Relaxed structures from a DFT study of the reaction Cl* + H* → HCl(g) (recombinative desorption) at neighbouring atoms of two dimers in one row (Ge-Cl and Ge-H) on otherwise H-covered Ge(001)-2×1, with one P atom as the first atom's partner in its dimer

They can include metastable forms and reference structures, such as a clean host or a free molecule. Learned potentials proposed many of the starting structures, and made any amorphous part.

A slab (ClGe111H46P), relaxed in r2SCAN+rVV10 with the first 64 atoms held:
159
Lattice="16.001 0 0 0 16.001 0 0 0 25" pbc="T T F"
H 2 0.829 6
H 6 0.829 6
H 10.001 0.829 6
H 14.001 0.829 6
H 2 3.171 6
H 6 3.171 6
H 10.001 3.171 6
H 14.001 3.171 6
H 2 4.829 6
H 6 4.829 6
H 10.001 4.829 6
H 14.001 4.829 6
H 2 7.171 6
H 6 7.171 6
H 10.001 7.171 6
H 14.001 7.171 6
H 2 8.83 6
H 6 8.83 6
H 10.001 8.83 6
H 14.001 8.83 6
H 2 11.172 6
H 6 11.172 6
H 10.001 11.172 6
H 14.001 11.172 6
H 2 12.83 6
H 6 12.83 6
H 10.001 12.83 6
H 14.001 12.83 6
H 2 15.172 6
H 6 15.172 6
H 10.001 15.172 6
H 14.001 15.172 6
Ge 2 2 7
Ge 6 2 7
Ge 10.001 2 7
Ge 14.001 2 7
Ge 2 6 7
Ge 6 6 7
Ge 10.001 6 7
Ge 14.001 6 7
Ge 2 10.001 7
Ge 6 10.001 7
Ge 10.001 10.001 7
Ge 14.001 10.001 7
Ge 2 14.001 7
Ge 6 14.001 7
Ge 10.001 14.001 7
Ge 14.001 14.001 7
Ge 0 2 8.414
Ge 4 2 8.414
Ge 8.001 2 8.414
Ge 12.001 2 8.414
Ge 0 6 8.414
Ge 4 6 8.414
Ge 8.001 6 8.414
Ge 12.001 6 8.414
Ge 0 10.001 8.414
Ge 4 10.001 8.414
Ge 8.001 10.001 8.414
Ge 12.001 10.001 8.414
Ge 0 14.001 8.414
Ge 4 14.001 8.414
Ge 8.001 14.001 8.414
Ge 12.001 14.001 8.414
Ge 4.035 0 9.825
Ge 7.974 0 9.827
Ge 12.033 0 9.824
Ge 15.97 0 9.824
Ge 4.031 4.001 9.825
Ge 7.966 3.999 9.821
Ge 12.038 3.999 9.82
Ge 15.965 4.004 9.829
Ge 4.027 8 9.822
Ge 7.959 8.001 9.81
Ge 12.035 8 9.818
Ge 15.975 8.001 9.817
Ge 4.031 12 9.825
Ge 7.966 12.002 9.821
Ge 12.038 12.002 9.82
Ge 15.965 11.998 9.829
Ge 2.002 0 11.15
Ge 10.004 3.984 11.135
Ge 9.99 8.001 11.122
Ge 10.004 12.017 11.135
Ge 10.007 0 11.159
Ge 1.999 4.002 11.152
Ge 1.999 8 11.153
Ge 1.999 11.999 11.152
Ge 6.005 0 11.326
Ge 14 0 11.324
Ge 6.002 4.001 11.326
Ge 13.993 4.01 11.336
Ge 5.998 8.001 11.316
Ge 14.009 8 11.31
Ge 6.002 12.001 11.326
Ge 13.993 11.991 11.336
Ge 2.003 2 12.513
Ge 10.008 2.003 12.522
Ge 1.999 6.001 12.517
Ge 9.988 5.997 12.469
Ge 1.999 10 12.517
Ge 9.988 10.004 12.47
Ge 2.003 14.001 12.513
Ge 10.007 13.999 12.521
Ge 6.006 2.001 12.79
Ge 14.001 2.003 12.787
Ge 5.998 6.009 12.785
Ge 13.994 6.025 12.796
Ge 5.998 9.992 12.785
Ge 13.994 9.975 12.796
Ge 6.006 14 12.79
Ge 14.001 13.998 12.787
Ge 11.837 6.105 14.048
Ge 11.837 9.896 14.048
Ge 0.12 2.001 14.072
Ge 3.884 2.001 14.075
Ge 8.126 2.005 14.082
Ge 11.888 2.028 14.085
Ge 0.117 6.006 14.08
Ge 3.881 6.003 14.079
Ge 8.135 5.973 14.053
Ge 0.117 9.995 14.08
Ge 3.881 9.998 14.08
Ge 8.134 10.029 14.054
Ge 0.12 14 14.072
Ge 3.883 14 14.075
Ge 8.126 13.997 14.081
Ge 11.888 13.972 14.085
Ge 8.933 8.001 15.204
Ge 0.753 0 15.333
Ge 3.249 0 15.335
Ge 8.761 0 15.336
Ge 11.258 0 15.338
Ge 0.751 4.001 15.335
Ge 3.248 4 15.336
Ge 8.771 4.002 15.345
Ge 11.263 4.067 15.331
Ge 0.759 8 15.346
Ge 3.253 8.001 15.346
Ge 11.263 11.934 15.331
Ge 0.751 12 15.335
Ge 3.248 12 15.337
Ge 8.771 12 15.345
P 11.345 8.001 15.409
H 0.216 -0.001 16.775
H 3.784 0.001 16.777
H 8.228 -0.001 16.779
H 11.787 0 16.783
H 0.216 3.997 16.776
H 3.782 4.001 16.778
H 8.219 4.025 16.778
H 11.799 4.065 16.772
H 0.218 8 16.785
H 3.796 8.001 16.784
H 11.8 11.937 16.772
H 0.216 12.002 16.776
H 3.783 12.001 16.778
H 8.218 11.975 16.777
Cl 8.245 8 17.287

A slab (Ge111H47P), relaxed in r2SCAN+rVV10 with the first 64 atoms held:
159
Lattice="16.001 0 0 0 16.001 0 0 0 25" pbc="T T F"
H 2 0.829 6
H 6 0.829 6
H 10.001 0.829 6
H 14.001 0.829 6
H 2 3.171 6
H 6 3.171 6
H 10.001 3.171 6
H 14.001 3.171 6
H 2 4.829 6
H 6 4.829 6
H 10.001 4.829 6
H 14.001 4.829 6
H 2 7.171 6
H 6 7.171 6
H 10.001 7.171 6
H 14.001 7.171 6
H 2 8.83 6
H 6 8.83 6
H 10.001 8.83 6
H 14.001 8.83 6
H 2 11.172 6
H 6 11.172 6
H 10.001 11.172 6
H 14.001 11.172 6
H 2 12.83 6
H 6 12.83 6
H 10.001 12.83 6
H 14.001 12.83 6
H 2 15.172 6
H 6 15.172 6
H 10.001 15.172 6
H 14.001 15.172 6
Ge 2 2 7
Ge 6 2 7
Ge 10.001 2 7
Ge 14.001 2 7
Ge 2 6 7
Ge 6 6 7
Ge 10.001 6 7
Ge 14.001 6 7
Ge 2 10.001 7
Ge 6 10.001 7
Ge 10.001 10.001 7
Ge 14.001 10.001 7
Ge 2 14.001 7
Ge 6 14.001 7
Ge 10.001 14.001 7
Ge 14.001 14.001 7
Ge 0 2 8.414
Ge 4 2 8.414
Ge 8.001 2 8.414
Ge 12.001 2 8.414
Ge 0 6 8.414
Ge 4 6 8.414
Ge 8.001 6 8.414
Ge 12.001 6 8.414
Ge 0 10.001 8.414
Ge 4 10.001 8.414
Ge 8.001 10.001 8.414
Ge 12.001 10.001 8.414
Ge 0 14.001 8.414
Ge 4 14.001 8.414
Ge 8.001 14.001 8.414
Ge 12.001 14.001 8.414
Ge 4.035 0 9.824
Ge 7.974 0 9.826
Ge 12.033 0 9.824
Ge 15.97 0 9.824
Ge 4.033 4.002 9.826
Ge 7.966 3.999 9.821
Ge 12.036 4 9.82
Ge 15.965 4.004 9.828
Ge 4.029 8 9.822
Ge 7.959 8.001 9.81
Ge 12.034 8 9.818
Ge 15.975 8.001 9.817
Ge 4.033 11.999 9.826
Ge 7.967 12.002 9.821
Ge 12.037 12.001 9.82
Ge 15.965 11.997 9.828
Ge 2.002 0 11.149
Ge 10.003 3.987 11.137
Ge 9.989 8 11.122
Ge 10.004 12.014 11.137
Ge 10.007 0 11.157
Ge 2 4.002 11.151
Ge 2 8.001 11.151
Ge 2 12 11.151
Ge 6.005 0 11.324
Ge 14 0 11.323
Ge 6.004 4.004 11.328
Ge 13.993 4.011 11.335
Ge 5.999 8 11.317
Ge 14.009 8.001 11.308
Ge 6.005 11.997 11.328
Ge 13.993 11.99 11.335
Ge 2.003 2 12.513
Ge 10.007 2.002 12.519
Ge 1.999 6.002 12.515
Ge 9.985 5.999 12.471
Ge 1.999 10 12.515
Ge 9.985 10.002 12.471
Ge 2.003 14.001 12.513
Ge 10.007 13.999 12.519
Ge 6.006 2.001 12.788
Ge 14.001 2.003 12.786
Ge 6.007 6.012 12.789
Ge 13.991 6.026 12.794
Ge 6.007 9.989 12.789
Ge 13.991 9.975 12.794
Ge 6.006 14 12.788
Ge 14 13.998 12.786
Ge 11.835 6.109 14.045
Ge 11.835 9.892 14.045
Ge 0.12 2.001 14.071
Ge 3.884 2 14.073
Ge 8.126 2.004 14.079
Ge 11.888 2.028 14.083
Ge 0.116 6.006 14.078
Ge 3.884 6.003 14.075
Ge 8.144 6.004 14.064
Ge 0.116 9.995 14.078
Ge 3.884 9.998 14.075
Ge 8.144 9.997 14.063
Ge 0.12 14.001 14.071
Ge 3.884 14 14.073
Ge 8.126 13.998 14.079
Ge 11.888 13.973 14.083
Ge 0.753 0 15.332
Ge 3.249 0 15.333
Ge 8.761 0 15.335
Ge 11.258 0 15.335
Ge 0.751 4.001 15.332
Ge 3.248 4.001 15.333
Ge 8.768 4.009 15.331
Ge 11.262 4.068 15.323
Ge 0.756 8.001 15.343
Ge 3.25 8 15.339
Ge 8.926 8.001 15.27
Ge 11.262 11.933 15.324
Ge 0.751 12 15.333
Ge 3.248 12 15.333
Ge 8.768 11.992 15.33
P 11.338 8.001 15.407
H 8.486 8 16.746
H 0.217 -0.001 16.774
H 3.784 0.001 16.776
H 8.228 -0.001 16.778
H 11.786 0 16.781
H 0.218 3.998 16.775
H 3.782 4.002 16.775
H 8.225 4.024 16.77
H 11.794 4.065 16.767
H 0.221 8 16.785
H 3.79 8.001 16.779
H 11.794 11.937 16.768
H 0.218 12.002 16.776
H 3.782 12 16.776
H 8.225 11.976 16.769

A slab (Ge111H45P), relaxed in r2SCAN+rVV10 with the first 64 atoms held:
157
Lattice="16.001 0 0 0 16.001 0 0 0 25" pbc="T T F"
H 2 0.829 6
H 6 0.829 6
H 10.001 0.829 6
H 14.001 0.829 6
H 2 3.171 6
H 6 3.171 6
H 10.001 3.171 6
H 14.001 3.171 6
H 2 4.829 6
H 6 4.829 6
H 10.001 4.829 6
H 14.001 4.829 6
H 2 7.171 6
H 6 7.171 6
H 10.001 7.171 6
H 14.001 7.171 6
H 2 8.83 6
H 6 8.83 6
H 10.001 8.83 6
H 14.001 8.83 6
H 2 11.172 6
H 6 11.172 6
H 10.001 11.172 6
H 14.001 11.172 6
H 2 12.83 6
H 6 12.83 6
H 10.001 12.83 6
H 14.001 12.83 6
H 2 15.172 6
H 6 15.172 6
H 10.001 15.172 6
H 14.001 15.172 6
Ge 2 2 7
Ge 6 2 7
Ge 10.001 2 7
Ge 14.001 2 7
Ge 2 6 7
Ge 6 6 7
Ge 10.001 6 7
Ge 14.001 6 7
Ge 2 10.001 7
Ge 6 10.001 7
Ge 10.001 10.001 7
Ge 14.001 10.001 7
Ge 2 14.001 7
Ge 6 14.001 7
Ge 10.001 14.001 7
Ge 14.001 14.001 7
Ge 0 2 8.414
Ge 4 2 8.414
Ge 8.001 2 8.414
Ge 12.001 2 8.414
Ge 0 6 8.414
Ge 4 6 8.414
Ge 8.001 6 8.414
Ge 12.001 6 8.414
Ge 0 10.001 8.414
Ge 4 10.001 8.414
Ge 8.001 10.001 8.414
Ge 12.001 10.001 8.414
Ge 0 14.001 8.414
Ge 4 14.001 8.414
Ge 8.001 14.001 8.414
Ge 12.001 14.001 8.414
Ge 4.04 -0.001 9.828
Ge 7.976 0 9.83
Ge 12.03 -0.001 9.827
Ge 15.971 0 9.824
Ge 4.027 4.001 9.82
Ge 7.958 3.997 9.814
Ge 12.042 3.999 9.816
Ge 15.966 4.004 9.827
Ge 4.033 8.003 9.824
Ge 7.963 8.002 9.815
Ge 12.044 8.002 9.817
Ge 15.979 8.002 9.817
Ge 4.03 12.001 9.824
Ge 7.952 12.002 9.82
Ge 12.027 11.996 9.828
Ge 15.96 11.998 9.83
Ge 9.999 3.958 11.116
Ge 10.002 8.005 11.125
Ge 1.997 12.004 11.149
Ge 9.981 12.021 11.142
Ge 2.004 15.999 11.148
Ge 1.998 4 11.152
Ge 2.004 8.004 11.153
Ge 10.005 15.981 11.166
Ge 5.996 3.992 11.317
Ge 13.996 4.004 11.334
Ge 6.006 8.017 11.323
Ge 14.015 8.008 11.312
Ge 5.993 12.016 11.331
Ge 13.99 11.998 11.34
Ge 6.01 15.99 11.332
Ge 14.001 15.995 11.322
Ge 10.009 5.978 12.439
Ge 2.004 1.998 12.512
Ge 10.007 1.99 12.517
Ge 2.001 6.002 12.512
Ge 2.004 10.005 12.514
Ge 10.01 10.002 12.5
Ge 2.006 14.002 12.515
Ge 9.991 13.988 12.546
Ge 6.006 2 12.786
Ge 14.004 1.997 12.785
Ge 5.983 6.007 12.762
Ge 14.013 6.026 12.786
Ge 6.016 10.01 12.797
Ge 14.003 9.983 12.803
Ge 6.045 14.003 12.817
Ge 13.988 14 12.797
Ge 8.121 5.949 14.025
Ge 11.854 6.075 14.029
Ge 0.122 1.998 14.072
Ge 3.886 1.997 14.073
Ge 8.127 1.992 14.076
Ge 11.89 2.007 14.078
Ge 0.126 6.007 14.083
Ge 3.881 6.002 14.078
Ge 0.127 10.003 14.081
Ge 3.888 10.011 14.073
Ge 11.861 9.982 14.082
Ge 8.119 10.273 14.13
Ge 8.148 13.893 14.146
Ge 11.878 13.947 14.097
Ge 0.118 14.001 14.069
Ge 3.897 14.002 14.065
Ge 9 8.099 14.803
Ge 0.754 3.998 15.334
Ge 3.25 3.997 15.333
Ge 8.795 3.992 15.335
Ge 11.283 4.05 15.322
Ge 0.766 8.006 15.342
Ge 3.26 8.009 15.335
P 11.283 8.007 15.315
Ge 0.757 12.008 15.337
Ge 3.253 12.01 15.335
Ge 0.757 15.998 15.333
Ge 3.252 15.996 15.332
Ge 8.744 15.973 15.317
Ge 11.244 15.987 15.329
Ge 11.165 11.966 15.401
Ge 8.625 12.055 15.816
H 11.927 11.954 16.744
H 0.22 0.001 16.774
H 3.787 0.002 16.774
H 8.238 0.026 16.771
H 11.779 0.01 16.772
H 0.221 3.999 16.776
H 3.785 4.003 16.775
H 8.229 4.058 16.763
H 11.807 4.067 16.768
H 0.233 8.001 16.785
H 3.8 8.003 16.775
H 0.221 12.004 16.778
H 3.79 12.004 16.776
